Relaxed structures from a DFT study of the fcc Cu(111) / D019 Al3Y(0001) junction

They can include metastable forms and reference structures, such as a clean host or a free molecule. Learned potentials proposed many of the starting structures, and made any amorphous part.

The stack (Al45Cu95Y15), relaxed in r2SCAN under constraints:
155
Lattice="10.9656 0 0 -5.4828 9.4965 0 0 0 33" pbc="T T F"
Cu 9.523 0.167 6.5
Cu 5.194 0.666 6.5
Cu 0.866 1.166 6.5
Cu 7.503 1.666 6.5
Cu 3.174 2.166 6.5
Cu -1.154 2.666 6.5
Cu 5.483 3.166 6.5
Cu 1.154 3.665 6.5
Cu 7.791 4.165 6.5
Cu 3.463 4.665 6.5
Cu -0.866 5.165 6.5
Cu 5.771 5.665 6.5
Cu 1.443 6.164 6.5
Cu -2.886 6.664 6.5
Cu 3.751 7.164 6.5
Cu -0.577 7.664 6.5
Cu 6.06 8.164 6.5
Cu 1.731 8.664 6.5
Cu -2.597 9.163 6.5
Cu 8.08 0.333 8.572
Cu 3.751 0.833 8.572
Cu -0.577 1.333 8.572
Cu 6.06 1.833 8.572
Cu 1.731 2.332 8.572
Cu 8.369 2.832 8.572
Cu 4.04 3.332 8.572
Cu -0.289 3.832 8.572
Cu 6.349 4.332 8.572
Cu 2.02 4.832 8.572
Cu -2.309 5.331 8.572
Cu 4.329 5.831 8.572
Cu 0 6.331 8.572
Cu 6.637 6.831 8.572
Cu 2.309 7.331 8.572
Cu -2.02 7.83 8.572
Cu 4.617 8.33 8.572
Cu 0.289 8.83 8.572
Cu -4.04 9.33 8.572
Cu 0.014 -0.001 10.616
Cu 6.632 0.516 10.618
Cu 2.324 0.996 10.636
Cu 8.934 1.514 10.624
Cu 4.614 2.017 10.636
Cu 0.294 2.5 10.64
Cu 2.584 3.489 10.636
Cu -1.733 4.005 10.647
Cu 4.903 4.495 10.639
Cu 7.219 5.5 10.647
Cu 2.877 5.988 10.617
Cu -1.445 6.494 10.648
Cu 5.208 7.003 10.623
Cu 0.86 7.485 10.625
Cu 3.173 8.499 10.569
Cu -1.156 9.004 10.64
Cu 6.92 3.019 10.651
Cu 0.564 4.987 10.651
Cu -3.444 7.995 10.651
Cu 9.513 0.155 12.604
Cu 3.731 7.186 12.603
Cu 1.747 8.678 12.605
Cu 5.18 0.72 12.678
Cu 0.905 1.16 12.677
Cu 7.487 1.696 12.718
Cu 3.169 2.174 12.749
Cu -1.154 2.682 12.688
Cu 3.426 4.641 12.677
Cu 5.772 5.665 12.685
Cu 1.426 6.152 12.717
Cu -0.59 7.672 12.689
Cu 6.081 8.172 12.714
Cu 5.472 3.18 12.756
Cu 1.147 3.665 12.754
Cu 7.805 4.172 12.758
Cu -0.878 5.189 12.762
Cu -2.901 6.657 12.76
Cu -2.593 9.173 12.756
Cu -0.568 1.256 14.588
Cu 4.245 5.878 14.585
Cu 0.356 8.894 14.591
Cu 8.123 0.32 14.704
Cu 2.304 7.393 14.703
Cu 4.57 8.315 14.698
Cu -0.293 3.848 14.804
Cu 6.35 4.345 14.8
Cu 6.548 6.821 14.849
Cu -2.027 7.834 14.802
Cu 3.793 0.834 14.864
Cu 6.093 1.846 14.887
Cu 1.697 2.307 14.862
Cu 8.426 2.782 14.851
Cu 4.021 3.387 14.864
Cu 2 4.873 14.88
Cu 0.021 6.425 14.854
Cu -4.06 9.307 14.884
Cu -2.312 5.341 14.958
Al 7.489 1.045 16.928
Al 1.969 6.485 16.925
Al 5.508 8.488 16.925
Al 2.353 0.703 16.974
Al 4.848 2.214 16.974
Al 2.285 3.614 16.971
Al 7.694 3.87 16.951
Al -0.576 5.254 16.951
Al -3.118 6.895 16.951
Y -0.501 2.122 17.155
Y 4.947 5.37 17.154
Y -0.446 8.53 17.157
Y 3.162 8.508 19.15
Al 0.586 0.344 19.305
Al 6.037 0.863 19.306
Al 8.366 2.202 19.309
Al 6.046 3.533 19.28
Al 0.545 3.996 19.278
Al 2.861 5.321 19.305
Al 0.535 6.67 19.308
Al 6.065 7.151 19.307
Al -2.591 8.498 19.28
Y 3.161 2.179 19.488
Y -2.321 5.344 19.459
Al 2.097 0.347 21.63
Al 7.638 0.768 21.574
Y -0.485 2.177 21.58
Al 5.281 2.169 21.631
Al 7.605 3.516 21.621
Al 2.112 4.014 21.632
Y 4.988 5.331 21.577
Al -0.218 5.355 21.622
Al 2.146 6.755 21.574
Al -3.382 7.155 21.621
Y -0.499 8.51 21.577
Al 5.188 8.503 21.573
Al 0.544 0.381 23.883
Al 6.027 0.804 23.883
Y 3.163 2.175 23.883
Al 8.402 2.175 23.883
Al 6.027 3.546 23.883
Al 0.544 3.97 23.883
Y -2.319 5.341 23.883
Al 2.919 5.341 23.883
Al 0.544 6.712 23.883
Al 6.027 7.135 23.883
Al -2.564 8.506 23.883
Y 3.163 8.506 23.883
Al 2.127 0.381 26.162
Al 7.61 0.804 26.162
Y -0.492 2.175 26.162
Al 5.235 2.175 26.162
Al 7.61 3.546 26.162
Al 2.127 3.97 26.162
Al -0.248 5.341 26.162
Y 4.991 5.341 26.162
Al 2.127 6.712 26.162
Al -3.355 7.135 26.162
Y -0.492 8.506 26.162
Al 5.235 8.506 26.162

The stack (Al45Cu95Y15), relaxed in r2SCAN under constraints:
155
Lattice="10.9656 0 0 -5.4828 9.4965 0 0 0 33" pbc="T T F"
Cu 9.523 0.167 6.5
Cu 5.194 0.666 6.5
Cu 0.866 1.166 6.5
Cu 7.503 1.666 6.5
Cu 3.174 2.166 6.5
Cu -1.154 2.666 6.5
Cu 5.483 3.166 6.5
Cu 1.154 3.665 6.5
Cu 7.791 4.165 6.5
Cu 3.463 4.665 6.5
Cu -0.866 5.165 6.5
Cu 5.771 5.665 6.5
Cu 1.443 6.164 6.5
Cu -2.886 6.664 6.5
Cu 3.751 7.164 6.5
Cu -0.577 7.664 6.5
Cu 6.06 8.164 6.5
Cu 1.731 8.664 6.5
Cu -2.597 9.163 6.5
Cu 8.08 0.333 8.572
Cu 3.751 0.833 8.572
Cu -0.577 1.333 8.572
Cu 6.06 1.833 8.572
Cu 1.731 2.332 8.572
Cu 8.369 2.832 8.572
Cu 4.04 3.332 8.572
Cu -0.289 3.832 8.572
Cu 6.349 4.332 8.572
Cu 2.02 4.832 8.572
Cu -2.309 5.331 8.572
Cu 4.329 5.831 8.572
Cu 0 6.331 8.572
Cu 6.637 6.831 8.572
Cu 2.309 7.331 8.572
Cu -2.02 7.83 8.572
Cu 4.617 8.33 8.572
Cu 0.289 8.83 8.572
Cu -4.04 9.33 8.572
Cu 6.64 0.506 10.646
Cu 2.31 0.999 10.642
Cu 8.937 1.489 10.65
Cu 4.626 2.001 10.649
Cu 0.286 2.491 10.618
Cu 6.926 2.996 10.645
Cu 2.617 3.505 10.625
Cu -1.732 3.988 10.621
Cu 0.582 5.001 10.569
Cu 7.215 5.508 10.637
Cu 2.905 5.998 10.618
Cu -1.443 6.516 10.615
Cu 5.213 6.997 10.637
Cu 0.86 7.512 10.625
Cu -3.462 8.018 10.635
Cu 3.185 8.499 10.641
Cu 5.475 9.49 10.638
Cu 4.928 4.496 10.652
Cu -1.155 9.018 10.651
Cu 1.145 3.689 12.607
Cu -0.841 5.181 12.598
Cu 1.443 6.153 12.607
Cu 0.838 1.148 12.683
Cu 3.184 2.169 12.693
Cu -1.162 2.654 12.711
Cu 7.784 4.176 12.678
Cu 3.493 4.676 12.718
Cu -2.894 6.721 12.67
Cu 3.798 7.163 12.681
Cu -0.583 7.695 12.717
Cu 6.064 8.177 12.75
Cu 1.739 8.68 12.69
Cu 9.525 0.17 12.755
Cu 5.217 0.674 12.761
Cu 7.497 1.691 12.754
Cu 5.477 3.161 12.761
Cu 5.783 5.679 12.754
Cu -2.598 9.182 12.756
Cu 1.657 2.383 14.598
Cu -2.238 5.395 14.573
Cu 2.322 7.254 14.596
Cu -0.288 3.897 14.695
Cu 1.985 4.817 14.706
Cu 0.048 6.315 14.703
Cu 8.081 0.354 14.798
Cu 3.77 0.844 14.807
Cu 8.394 2.931 14.837
Cu 6.354 4.348 14.803
Cu -0.596 1.381 14.89
Cu 3.968 3.33 14.859
Cu 4.322 5.822 14.883
Cu 6.695 6.841 14.86
Cu -1.975 7.839 14.875
Cu 4.596 8.315 14.866
Cu 0.356 8.779 14.859
Cu -4.043 9.393 14.867
Cu 6.07 1.85 14.956
Al 7.845 1.768 16.948
Al -0.57 3.004 16.927
Al 2.945 5.002 16.927
Al -0.548 7.073 16.925
Al 10.699 0.127 16.975
Al 5.148 0.394 16.958
Al 5.29 3.411 16.953
Al 5.277 6.706 16.973
Al -3.192 8.226 16.971
Y 7.97 5.044 17.15
Y 2.396 1.884 17.162
Y 2.43 8.136 17.159
Y 0.61 5.026 19.151
Al 3.496 0.047 19.282
Al 8.961 0.512 19.282
Al 0.311 1.838 19.308
Al 8.951 3.187 19.305
Al 3.515 3.668 19.31
Al 5.827 5.014 19.278
Al 3.517 6.355 19.306
Al -1.998 6.874 19.304
Al 0.333 8.215 19.309
Y 6.097 1.861 19.463
Y 6.093 8.189 19.487
Al 5.055 0.033 21.621
Al 10.527 0.53 21.632
Y 2.438 1.848 21.577
Al 8.198 1.872 21.622
Al -0.405 3.272 21.573
Al 5.034 3.671 21.621
Al 2.638 5.019 21.574
Y 7.916 5.026 21.576
Al 5.029 6.36 21.63
Al -0.396 6.781 21.574
Al -2.753 8.181 21.63
Y 2.447 8.19 21.578
Al 3.476 0.063 23.882
Al 8.959 0.487 23.882
Al 0.368 1.858 23.882
Y 6.095 1.858 23.882
Al 8.959 3.229 23.882
Al 3.476 3.652 23.882
Y 0.613 5.023 23.882
Al 5.851 5.023 23.882
Al 3.476 6.394 23.882
Al -2.007 6.818 23.882
Al 0.368 8.189 23.882
Y 6.095 8.189 23.882
Al 5.059 0.063 26.161
Al 10.542 0.487 26.161
Y 2.44 1.858 26.161
Al 8.167 1.858 26.161
Al -0.423 3.229 26.161
Al 5.059 3.652 26.161
Al 2.685 5.023 26.161
Y 7.923 5.023 26.161
Al 5.059 6.394 26.161
Al -0.423 6.818 26.161
Al -2.798 8.189 26.161
Y 2.44 8.189 26.161

The stack (Al45Cu95Y15), relaxed in r2SCAN under constraints:
155
Lattice="10.9656 0 0 -5.4828 9.4965 0 0 0 33" pbc="T T F"
Cu 9.523 0.167 6.5
Cu 5.194 0.666 6.5
Cu 0.866 1.166 6.5
Cu 7.503 1.666 6.5
Cu 3.174 2.166 6.5
Cu -1.154 2.666 6.5
Cu 5.483 3.166 6.5
Cu 1.154 3.665 6.5
Cu 7.791 4.165 6.5
Cu 3.463 4.665 6.5
Cu -0.866 5.165 6.5
Cu 5.771 5.665 6.5
Cu 1.443 6.164 6.5
Cu -2.886 6.664 6.5
Cu 3.751 7.164 6.5
Cu -0.577 7.664 6.5
Cu 6.06 8.164 6.5
Cu 1.731 8.664 6.5
Cu -2.597 9.163 6.5
Cu 8.08 0.333 8.572
Cu 3.751 0.833 8.572
Cu -0.577 1.333 8.572
Cu 6.06 1.833 8.572
Cu 1.731 2.332 8.572
Cu 8.369 2.832 8.572
Cu 4.04 3.332 8.572
Cu -0.289 3.832 8.572
Cu 6.349 4.332 8.572
Cu 2.02 4.832 8.572
Cu -2.309 5.331 8.572
Cu 4.329 5.831 8.572
Cu 0 6.331 8.572
Cu 6.637 6.831 8.572
Cu 2.309 7.331 8.572
Cu -2.02 7.83 8.572
Cu 4.617 8.33 8.572
Cu 0.289 8.83 8.572
Cu -4.04 9.33 8.572
Cu 0.013 0.002 10.645
Cu 6.612 0.477 10.595
Cu 8.951 1.482 10.585
Cu 4.616 1.991 10.641
Cu 0.323 2.49 10.599
Cu 6.909 3.009 10.584
Cu 2.623 3.501 10.648
Cu -1.715 4.011 10.587
Cu 4.902 4.521 10.634
Cu 0.593 4.991 10.637
Cu 7.207 5.533 10.598
Cu -1.451 6.505 10.647
Cu 5.181 7.021 10.649
Cu 3.16 8.488 10.635
Cu 2.329 1.002 10.675
Cu 2.885 5.998 10.663
Cu 0.854 7.473 10.65
Cu -3.473 8.014 10.677
Cu -1.163 8.978 10.675
Cu 7.464 1.647 12.547
Cu -1.11 2.65 12.555
Cu 7.788 4.218 12.554
Cu 9.505 0.15 12.678
Cu 5.173 0.669 12.72
Cu 0.875 1.156 12.731
Cu 5.469 3.202 12.673
Cu 1.179 3.64 12.698
Cu -0.839 5.166 12.685
Cu 5.783 5.71 12.693
Cu -2.883 6.687 12.736
Cu 3.724 7.178 12.749
Cu 1.685 8.664 12.688
Cu 3.19 2.201 12.777
Cu 3.478 4.684 12.757
Cu 1.441 6.144 12.76
Cu -0.566 7.641 12.788
Cu 6.026 8.169 12.79
Cu -2.601 9.169 12.807
Cu 8.372 2.836 14.39
Cu 7.999 0.418 14.682
Cu -0.687 1.325 14.711
Cu 6.112 1.935 14.68
Cu -0.316 3.727 14.702
Cu 6.461 4.365 14.685
Cu -2.247 5.249 14.709
Cu 2.019 4.746 14.824
Cu 4.411 5.875 14.802
Cu 2.224 7.398 14.798
Cu 3.773 0.93 14.855
Cu 1.688 2.26 14.883
Cu 4.123 3.417 14.936
Cu 0.035 6.237 14.936
Cu 6.727 6.827 14.912
Cu -1.957 7.787 14.876
Cu 4.504 8.348 14.915
Cu 0.246 8.93 14.897
Cu -4.128 9.309 14.878
Al 0.243 1.268 16.929
Al 5.508 1.304 16.915
Al 5.507 4.431 16.92
Al 0.173 4.579 16.932
Al -2.551 6.147 16.927
Al 3.047 9.149 16.921
Al 2.903 2.878 16.993
Y 8.372 2.888 17.037
Al 0.094 7.586 16.995
Al 5.638 7.701 16.995
Y 2.891 6.062 17.212
Y -2.588 9.22 17.267
Al 9.424 1.093 19.255
Al 3.967 1.576 19.327
Al 6.288 2.896 19.255
Al 3.957 4.228 19.311
Al -1.547 4.7 19.258
Al 0.771 6.052 19.318
Al -1.532 7.375 19.33
Al 3.953 7.903 19.315
Al -4.721 9.236 19.33
Y 1.06 2.905 19.408
Y 6.547 6.052 19.391
Y 1.077 9.233 19.373
Al 0.014 1.097 21.616
Al 5.522 1.54 21.612
Al 3.159 2.901 21.629
Y 8.377 2.897 21.572
Al 5.516 4.252 21.612
Al 0.016 4.704 21.618
Al -2.333 6.055 21.613
Y 2.895 6.062 21.583
Al 0.028 7.428 21.622
Al 5.506 7.869 21.627
Y -2.589 9.229 21.588
Al 3.148 9.24 21.609
Al 9.414 1.106 23.889
Al 3.931 1.529 23.889
Y 1.068 2.9 23.889
Al 6.306 2.9 23.889
Al 3.931 4.271 23.889
Al -1.552 4.694 23.889
Al 0.823 6.066 23.889
Y 6.55 6.066 23.889
Al -1.552 7.437 23.889
Al 3.931 7.86 23.889
Al -4.66 9.231 23.889
Y 1.068 9.231 23.889
Al 0.032 1.106 26.168
Al 5.514 1.529 26.168
Al 3.139 2.9 26.168
Y 8.378 2.9 26.168
Al 5.514 4.271 26.168
Al 0.032 4.694 26.168
Al -2.343 6.066 26.168
Y 2.895 6.066 26.168
Al 0.032 7.437 26.168
Al 5.514 7.86 26.168
Y -2.588 9.231 26.168
Al 3.139 9.231 26.168

The stack (Al45Cu94Y15), relaxed in r2SCAN under constraints:
154
Lattice="10.9656 0 0 -5.4828 9.4965 0 0 0 33" pbc="T T F"
Cu 9.523 0.167 6.5
Cu 5.194 0.666 6.5
Cu 0.866 1.166 6.5
Cu 7.503 1.666 6.5
Cu 3.174 2.166 6.5
Cu -1.154 2.666 6.5
Cu 5.483 3.166 6.5
Cu 1.154 3.665 6.5
Cu 7.791 4.165 6.5
Cu 3.463 4.665 6.5
Cu -0.866 5.165 6.5
Cu 5.771 5.665 6.5
Cu 1.443 6.164 6.5
Cu -2.886 6.664 6.5
Cu 3.751 7.164 6.5
Cu -0.577 7.664 6.5
Cu 6.06 8.164 6.5
Cu 1.731 8.664 6.5
Cu -2.597 9.163 6.5
Cu 8.08 0.333 8.572
Cu 3.751 0.833 8.572
Cu -0.577 1.333 8.572
Cu 6.06 1.833 8.572
Cu 1.731 2.332 8.572
Cu 8.369 2.832 8.572
Cu 4.04 3.332 8.572
Cu -0.289 3.832 8.572
Cu 6.349 4.332 8.572
Cu 2.02 4.832 8.572
Cu -2.309 5.331 8.572
Cu 4.329 5.831 8.572
Cu 0 6.331 8.572
Cu 6.637 6.831 8.572
Cu 2.309 7.331 8.572
Cu -2.02 7.83 8.572
Cu 4.617 8.33 8.572
Cu 0.289 8.83 8.572
Cu -4.04 9.33 8.572
Cu 0.002 0.019 10.626
Cu 6.638 0.509 10.634
Cu 2.307 0.997 10.626
Cu 4.611 1.991 10.622
Cu 6.935 3 10.629
Cu 2.589 3.507 10.628
Cu 4.901 4.489 10.61
Cu 7.214 5.494 10.601
Cu 2.88 6.01 10.623
Cu -1.423 6.499 10.638
Cu 5.199 7.012 10.605
Cu 0.873 7.511 10.627
Cu -3.449 7.999 10.615
Cu 3.184 8.509 10.627
Cu -1.141 9.003 10.639
Cu 8.946 1.51 10.659
Cu 0.289 2.503 10.66
Cu -1.715 4.008 10.662
Cu 0.576 5.003 10.653
Cu 5.734 5.674 12.62
Cu -2.886 6.633 12.642
Cu 9.548 0.174 12.715
Cu 5.2 0.689 12.735
Cu 0.894 1.169 12.737
Cu 7.477 1.672 12.73
Cu 3.149 2.182 12.674
Cu 5.462 3.151 12.66
Cu 1.143 3.691 12.733
Cu 7.785 4.183 12.685
Cu 3.458 4.713 12.674
Cu 1.442 6.207 12.701
Cu 3.777 7.17 12.677
Cu -0.545 7.692 12.707
Cu 6.085 8.181 12.656
Cu 1.759 8.696 12.695
Cu -2.579 9.162 12.684
Cu -1.149 2.673 12.764
Cu -0.867 5.199 12.794
Cu 6.222 4.382 14.615
Cu 6.614 6.735 14.63
Cu 8.29 2.844 14.75
Cu 3.977 3.421 14.665
Cu 2.046 4.942 14.723
Cu 2.447 7.385 14.723
Cu -2.027 7.723 14.672
Cu 4.729 8.238 14.722
Cu 8.186 0.383 14.816
Cu 3.716 0.849 14.755
Cu -0.477 1.287 14.817
Cu 0.362 8.903 14.815
Cu -3.956 9.245 14.81
Cu 1.734 2.402 14.868
Cu -0.306 3.894 14.881
Cu -2.407 5.272 14.939
Cu 0.054 6.434 14.867
Cu 5.968 1.914 14.952
Y 4.217 5.681 16.623
Al 6.811 3.729 16.825
Al -4.288 7.652 16.83
Al 6.863 0.799 16.939
Al 1.356 0.967 16.922
Al 4.13 2.368 16.853
Al 1.405 4.016 16.892
Al -1 5.58 16.933
Al 1.375 7.208 16.896
Al 3.948 8.889 16.871
Y -1.363 8.761 17.149
Y -1.365 2.482 17.205
Al 5.118 3.901 19.117
Al 2.167 5.624 19.131
Al 5.111 7.378 19.136
Al -0.31 0.585 19.227
Al 5.167 1.17 19.223
Y -3.162 5.642 19.153
Al -0.226 6.951 19.238
Al -3.501 8.776 19.237
Al 7.451 2.494 19.254
Al -0.211 4.295 19.26
Y 2.312 2.442 19.366
Y 2.281 8.819 19.39
Al 1.251 0.623 21.549
Y -1.349 2.455 21.489
Al 4.403 2.506 21.523
Al 6.743 3.888 21.491
Al 1.284 4.278 21.535
Al -1.112 5.627 21.515
Y 4.131 5.629 21.523
Al 1.274 6.965 21.536
Al -4.22 7.38 21.493
Y -1.347 8.796 21.482
Al 4.407 8.76 21.528
Al 6.729 1.149 21.556
Al -0.314 0.668 23.799
Al 5.169 1.092 23.799
Y 2.305 2.463 23.799
Al 7.544 2.463 23.799
Al 5.169 3.834 23.799
Al -0.314 4.257 23.799
Y -3.177 5.628 23.799
Al 2.061 5.628 23.799
Al -0.314 6.999 23.799
Al 5.169 7.423 23.799
Al -3.422 8.794 23.799
Y 2.305 8.794 23.799
Al 1.269 0.668 26.079
Al 6.752 1.092 26.079
Y -1.35 2.463 26.079
Al 4.377 2.463 26.079
Al 6.752 3.834 26.079
Al 1.269 4.257 26.079
Al -1.105 5.628 26.079
Y 4.133 5.628 26.079
Al 1.269 6.999 26.079
Al -4.213 7.423 26.079
Y -1.35 8.794 26.079
Al 4.377 8.794 26.079

The stack (Al45Cu92Y15), relaxed in r2SCAN under constraints:
152
Lattice="10.9656 0 0 -5.4828 9.4965 0 0 0 33" pbc="T T F"
Cu 9.523 0.167 6.5
Cu 5.194 0.666 6.5
Cu 0.866 1.166 6.5
Cu 7.503 1.666 6.5
Cu 3.174 2.166 6.5
Cu -1.154 2.666 6.5
Cu 5.483 3.166 6.5
Cu 1.154 3.665 6.5
Cu 7.791 4.165 6.5
Cu 3.463 4.665 6.5
Cu -0.866 5.165 6.5
Cu 5.771 5.665 6.5
Cu 1.443 6.164 6.5
Cu -2.886 6.664 6.5
Cu 3.751 7.164 6.5
Cu -0.577 7.664 6.5
Cu 6.06 8.164 6.5
Cu 1.731 8.664 6.5
Cu -2.597 9.163 6.5
Cu 8.08 0.333 8.572
Cu 3.751 0.833 8.572
Cu -0.577 1.333 8.572
Cu 6.06 1.833 8.572
Cu 1.731 2.332 8.572
Cu 8.369 2.832 8.572
Cu 4.04 3.332 8.572
Cu -0.289 3.832 8.572
Cu 6.349 4.332 8.572
Cu 2.02 4.832 8.572
Cu -2.309 5.331 8.572
Cu 4.329 5.831 8.572
Cu 0 6.331 8.572
Cu 6.637 6.831 8.572
Cu 2.309 7.331 8.572
Cu -2.02 7.83 8.572
Cu 4.617 8.33 8.572
Cu 0.289 8.83 8.572
Cu -4.04 9.33 8.572
Cu 2.309 1.005 10.604
Cu 8.938 1.503 10.643
Cu 4.619 2 10.642
Cu 0.278 2.505 10.608
Cu 6.907 3.003 10.635
Cu 2.598 3.496 10.607
Cu -1.736 3.999 10.604
Cu 4.911 4.51 10.639
Cu 0.578 5.011 10.608
Cu 7.207 5.505 10.641
Cu 2.881 6.007 10.603
Cu -1.456 6.508 10.638
Cu 5.195 7.005 10.642
Cu 0.865 7.507 10.642
Cu -3.465 7.997 10.641
Cu 3.176 8.516 10.633
Cu -1.148 8.99 10.635
Cu 5.482 9.49 10.639
Cu 6.635 0.505 10.654
Cu 0.862 1.206 12.639
Cu 3.429 4.67 12.638
Cu -0.853 5.161 12.639
Cu 9.552 0.209 12.746
Cu 5.171 0.672 12.722
Cu 7.496 1.698 12.722
Cu 3.149 2.191 12.69
Cu -1.145 2.688 12.692
Cu 5.43 3.196 12.75
Cu 1.147 3.679 12.669
Cu 7.817 4.165 12.659
Cu 5.762 5.697 12.74
Cu 1.434 6.159 12.692
Cu -2.907 6.666 12.743
Cu 3.716 7.156 12.659
Cu -0.578 7.632 12.747
Cu 6.071 8.171 12.742
Cu 1.739 8.669 12.722
Cu -2.61 9.212 12.659
Cu 1.279 0.05 14.71
Cu 0.296 2.446 14.728
Cu 2.642 3.56 14.726
Cu 6.494 4.356 14.677
Cu 0.506 5.038 14.727
Cu -2.058 5.384 14.71
Cu 4.23 5.606 14.708
Cu -2.109 7.97 14.679
Cu 4.547 8.211 14.678
Cu 8.099 0.348 14.76
Cu 3.652 1.027 14.794
Cu 6.043 1.868 14.76
Cu 8.564 2.842 14.799
Cu 2.201 7.172 14.796
Cu 0.272 8.825 14.761
Cu 6.632 6.844 15.122
Al 2.083 1.92 16.559
Al -0.838 3.753 16.559
Al 2.207 5.362 16.558
Al 4.901 0.495 16.799
Y 10.253 0.581 16.823
Al 7.477 2.017 16.802
Y 4.763 3.616 16.821
Al 7.613 5.056 16.763
Y -0.604 6.84 16.822
Al 4.594 6.89 16.762
Al 2.032 8.521 16.801
Al -3.281 8.583 16.763
Al 1.397 0.51 19.019
Al 3.735 1.84 19.029
Al 9.225 2.349 19.033
Y 1.146 3.672 19.008
Al 6.876 3.676 19.047
Al -1.72 5.041 19.014
Al 3.763 5.475 19.015
Al 1.442 6.837 19.034
Al 3.763 8.211 19.044
Al -1.718 8.636 19.045
Y 6.628 6.838 19.087
Y 6.627 0.508 19.262
Y 10.277 0.515 21.317
Al 2.158 1.888 21.311
Al -0.908 3.688 21.311
Y 4.801 3.668 21.315
Al 7.673 5.062 21.327
Al 2.185 5.443 21.311
Y -0.674 6.846 21.316
Al 4.566 6.821 21.327
Al -3.321 8.633 21.328
Al 4.499 0.511 21.361
Al 7.695 2.349 21.361
Al 2.206 8.161 21.361
Al 1.39 0.509 23.601
Y 6.628 0.509 23.601
Al 3.765 1.88 23.601
Al 9.247 2.303 23.601
Y 1.145 3.674 23.601
Al 6.873 3.674 23.601
Al -1.718 5.045 23.601
Al 3.765 5.469 23.601
Al 1.39 6.84 23.601
Y 6.628 6.84 23.601
Al 3.765 8.211 23.601
Al -1.718 8.634 23.601
Al 4.556 0.509 25.881
Y 10.283 0.509 25.881
Al 2.181 1.88 25.881
Al 7.664 2.303 25.881
Al -0.927 3.674 25.881
Y 4.801 3.674 25.881
Al 7.664 5.045 25.881
Al 2.181 5.469 25.881
Y -0.682 6.84 25.881
Al 4.556 6.84 25.881
Al 2.181 8.211 25.881
Al -3.301 8.634 25.881
